Relaxed structures: R-3 YI3(0001) on I-42m Ag2ZnSnS4(001)

3 cells of YI3(0001) on 5 of Ag2ZnSnS4(001), with [1-210] along [110]; the film is strained by +2.7% and −1.2% in the plane and −0.1% along its normal. The learned potential PET-MAD placed the film on the substrate, for up to three pairs of terminations. DFT then relaxed up to 6 Å on each side of the interface, with the rest of the substrate held and the rest of the film rigid, and the same atoms of each slab alone.

The interface (40 Ag, 54 I, 80 S, 20 Sn, 18 Y and 20 Zn atoms), relaxed in r2SCAN+rVV10:
232
Lattice="5.4507 5.4507 0 -16.352 10.9014 0 0 0 56" pbc="T T F"
Ag -2.734 5.455 6.826
Ag 2.716 5.455 6.826
Ag -13.636 10.906 6.826
Ag -8.185 10.906 6.826
Ag -2.734 10.906 6.826
S 1.13 1.625 7.238
S -1.142 3.839 7.233
S -9.771 7.076 7.238
S -4.321 7.076 7.238
S 1.13 7.076 7.238
S -12.044 9.29 7.233
S -6.593 9.29 7.233
S -1.142 9.29 7.233
S -9.771 12.526 7.238
S -12.044 14.74 7.233
Zn -2.727 2.728 8.625
Zn 2.724 2.728 8.625
Zn -8.178 8.178 8.625
Zn -2.727 8.178 8.625
Zn -8.178 13.629 8.625
Sn -0.003 0.004 8.683
Sn -5.453 5.455 8.683
Sn -0.003 5.455 8.683
Sn -10.904 10.905 8.683
Sn -5.453 10.905 8.683
S -1.425 1.396 10.073
S -4.029 4.066 10.072
S 1.421 4.066 10.072
S -6.876 6.847 10.073
S -1.425 6.847 10.073
S -9.48 9.516 10.072
S -4.029 9.516 10.072
S -12.327 12.297 10.073
S -6.876 12.297 10.073
S -9.48 14.967 10.072
Ag 0 2.725 11.714
Ag -8.176 5.451 11.714
Ag -2.725 5.451 11.714
Ag 2.725 5.451 11.714
Ag -10.901 8.176 11.714
Ag -5.451 8.176 11.714
Ag 0 8.176 11.714
Ag -13.627 10.901 11.714
Ag -8.176 10.901 11.714
Ag -10.901 13.627 11.714
S 1.328 1.328 13.353
S -1.328 4.122 13.353
S 4.122 4.122 13.353
S -9.573 6.779 13.353
S -4.122 6.779 13.353
S 1.328 6.779 13.353
S -12.23 9.573 13.353
S -6.779 9.573 13.353
S -1.328 9.573 13.353
S -9.573 12.23 13.353
Zn 0 0 14.752
Sn -2.725 2.725 14.752
Sn 2.725 2.725 14.752
Zn -5.451 5.451 14.752
Zn 0 5.451 14.752
Sn -8.176 8.176 14.752
Sn -2.725 8.176 14.752
Zn -10.901 10.901 14.752
Zn -5.451 10.901 14.752
Sn -8.176 13.627 14.752
S -1.328 1.328 16.151
S -4.122 4.122 16.151
S 1.328 4.122 16.151
S -6.779 6.779 16.151
S -1.328 6.779 16.151
S -9.573 9.573 16.151
S -4.122 9.573 16.151
S -12.23 12.23 16.151
S -6.779 12.23 16.151
S -9.573 15.024 16.151
Ag 0 2.725 17.79
Ag -8.176 5.451 17.79
Ag -2.725 5.451 17.79
Ag 2.725 5.451 17.79
Ag -10.901 8.176 17.79
Ag -5.451 8.176 17.79
Ag 0 8.176 17.79
Ag -13.627 10.901 17.79
Ag -8.176 10.901 17.79
Ag -10.901 13.627 17.79
S 1.397 1.397 19.429
S -1.397 4.054 19.429
S 4.054 4.054 19.429
S -9.504 6.848 19.429
S -4.054 6.848 19.429
S 1.397 6.848 19.429
S -12.298 9.504 19.429
S -6.848 9.504 19.429
S -1.397 9.504 19.429
S -9.504 12.298 19.429
Sn 0 0 20.828
Zn -2.725 2.725 20.828
Zn 2.725 2.725 20.828
Sn -5.451 5.451 20.828
Sn 0 5.451 20.828
Zn -8.176 8.176 20.828
Zn -2.725 8.176 20.828
Sn -10.901 10.901 20.828
Sn -5.451 10.901 20.828
Zn -8.176 13.627 20.828
S -1.397 1.397 22.227
S -4.054 4.054 22.227
S 1.397 4.054 22.227
S -6.848 6.848 22.227
S -1.397 6.848 22.227
S -9.504 9.504 22.227
S -4.054 9.504 22.227
S -12.298 12.298 22.227
S -6.848 12.298 22.227
S -9.504 14.955 22.227
Ag 0 2.725 23.866
Ag -8.176 5.451 23.866
Ag -2.725 5.451 23.866
Ag 2.725 5.451 23.866
Ag -10.901 8.176 23.866
Ag -5.451 8.176 23.866
Ag 0 8.176 23.866
Ag -13.627 10.901 23.866
Ag -8.176 10.901 23.866
Ag -10.901 13.627 23.866
S 1.313 1.343 25.515
S -1.311 4.104 25.502
S -9.598 6.785 25.517
S -4.17 6.77 25.503
S 1.288 6.774 25.502
S -1.321 9.549 25.518
S -12.219 9.551 25.517
S -6.752 9.563 25.504
S -9.623 12.217 25.505
S -12.188 15.027 25.503
Sn -2.734 2.709 26.883
Zn -5.464 5.443 26.948
Zn -0.019 5.443 26.941
Sn -8.164 8.171 26.896
Sn -2.759 8.161 26.893
Zn -16.343 10.9 26.949
Zn -5.458 10.893 26.947
Sn -13.603 13.635 26.888
Sn -8.206 13.611 26.888
Zn -10.914 10.889 26.958
S -1.582 1.106 28.328
S -3.874 4.323 28.318
S 1.582 4.343 28.31
S -6.997 6.59 28.337
S -1.607 6.55 28.327
S -9.326 9.771 28.338
S -3.901 9.762 28.331
S -12.463 12.04 28.336
S -7.062 11.993 28.319
S -9.349 15.211 28.331
Ag -0.004 2.734 28.885
Ag -10.918 8.153 28.878
Ag -0.009 8.157 28.883
Ag -10.858 13.579 29.132
Ag -5.51 8.241 29.16
I 3.458 4.392 31.729
I -3.867 6.252 31.709
I -0.703 3.406 31.827
I -6.71 9.414 31.765
I -2.542 10.652 31.789
I -13.968 11.169 31.793
I -9.756 12.424 31.785
I 0.577 7.562 31.851
I -11.006 8.157 31.934
Y -3.129 3.941 33.539
Y 1.132 5.126 33.534
Y -6.209 6.946 33.49
Y -12.222 12.945 33.506
Y -4.92 11.14 33.561
Y -8.028 14.232 33.554
I 2.857 6.939 35.249
I 1.789 2.768 35.293
I -5.49 4.612 35.288
I -1.314 5.663 35.255
I -8.59 7.442 35.292
I -4.449 8.7 35.258
I -11.732 10.554 35.295
I -7.322 11.837 35.282
I -10.455 14.701 35.27
I -0.851 3.173 38.689
I 3.567 4.482 38.708
I -3.701 6.299 38.708
I 0.444 7.585 38.708
I -10.969 8.116 38.708
I -6.824 9.402 38.708
I -2.668 10.441 38.689
I -14.091 11.218 38.708
I -9.935 12.258 38.689
Y -3.21 3.877 40.445
Y -5.027 11.144 40.445
Y -12.295 12.961 40.445
Y -0.149 0.82 40.462
Y -1.966 8.088 40.462
Y -9.233 9.904 40.462
I 1.646 2.569 42.193
I -5.622 4.386 42.193
I -1.471 5.664 42.195
I 2.938 6.972 42.216
I -8.738 7.481 42.195
I -4.33 8.788 42.216
I -11.597 10.605 42.216
I -7.439 11.654 42.193
I -10.555 14.749 42.195
I 0.31 7.375 45.626
I -6.958 9.192 45.626
I -14.226 11.009 45.626
I -0.718 3.247 45.661
I 3.448 4.533 45.653
I -3.819 6.349 45.653
I -11.087 8.166 45.653
I -2.535 10.514 45.661
I -9.802 12.331 45.661
Y -0.222 0.821 47.396
Y 1.026 5.025 47.394
Y -6.241 6.841 47.394
Y -2.039 8.088 47.396
Y -9.306 9.905 47.396
Y -8.058 14.109 47.394
I 1.528 2.606 49.13
I -5.74 4.423 49.13
I 2.805 6.778 49.128
I -4.462 8.595 49.128
I -11.73 10.412 49.128
I -7.557 11.691 49.13
I -1.322 5.745 49.171
I -8.589 7.562 49.171
I -10.406 14.829 49.171

The strained slab of R-3 YI3(0001) alone (54 I and 18 Y atoms), relaxed in r2SCAN+rVV10:
72
Lattice="5.4507 5.4507 0 -16.352 10.9014 0 0 0 30.72" pbc="T T F"
I 3.421 4.413 6.642
I -3.848 6.232 6.642
I -11.112 8.049 6.648
I -0.715 3.383 6.668
I 0.57 7.552 6.671
I -6.701 9.369 6.678
I -2.535 10.649 6.673
I -13.966 11.184 6.673
I -9.8 12.464 6.675
Y -3.133 3.88 8.411
Y 1.068 5.127 8.403
Y -6.202 6.939 8.405
Y -4.954 11.146 8.419
Y -12.222 12.963 8.412
Y -8.016 14.21 8.408
I -1.352 5.632 10.146
I 2.816 6.905 10.145
I -8.618 7.446 10.149
I -4.454 8.72 10.146
I -11.722 10.541 10.149
I -10.438 14.715 10.144
I 1.773 2.774 10.171
I -5.49 4.589 10.172
I -7.31 11.859 10.179
I -0.856 3.177 13.596
I 3.561 4.486 13.615
I -3.707 6.303 13.615
I 0.438 7.588 13.615
I -10.974 8.119 13.615
I -6.829 9.405 13.615
I -2.673 10.444 13.596
I -14.097 11.222 13.615
I -9.941 12.261 13.596
Y -0.154 0.824 15.369
Y -3.216 3.88 15.352
Y -1.971 8.091 15.369
Y -9.239 9.908 15.369
Y -5.033 11.148 15.352
Y -12.3 12.965 15.352
I 1.64 2.573 17.1
I -5.627 4.39 17.1
I -1.476 5.668 17.102
I 2.932 6.975 17.123
I -8.744 7.485 17.102
I -4.335 8.792 17.123
I -11.603 10.609 17.123
I -7.444 11.657 17.1
I -10.561 14.753 17.102
I 0.304 7.379 20.533
I -6.964 9.196 20.533
I -14.231 11.013 20.533
I -0.723 3.25 20.568
I 3.443 4.536 20.56
I -3.825 6.353 20.56
I -11.092 8.17 20.56
I -2.54 10.518 20.568
I -9.808 12.335 20.568
Y -0.228 0.824 22.303
Y 1.021 5.028 22.301
Y -6.247 6.845 22.301
Y -2.044 8.092 22.303
Y -9.312 9.909 22.303
Y -8.064 14.113 22.301
I 1.522 2.61 24.037
I -5.746 4.427 24.037
I 2.8 6.781 24.035
I -4.468 8.598 24.035
I -11.735 10.415 24.035
I -7.562 11.694 24.037
I -1.327 5.748 24.078
I -8.595 7.565 24.078
I -10.412 14.833 24.078
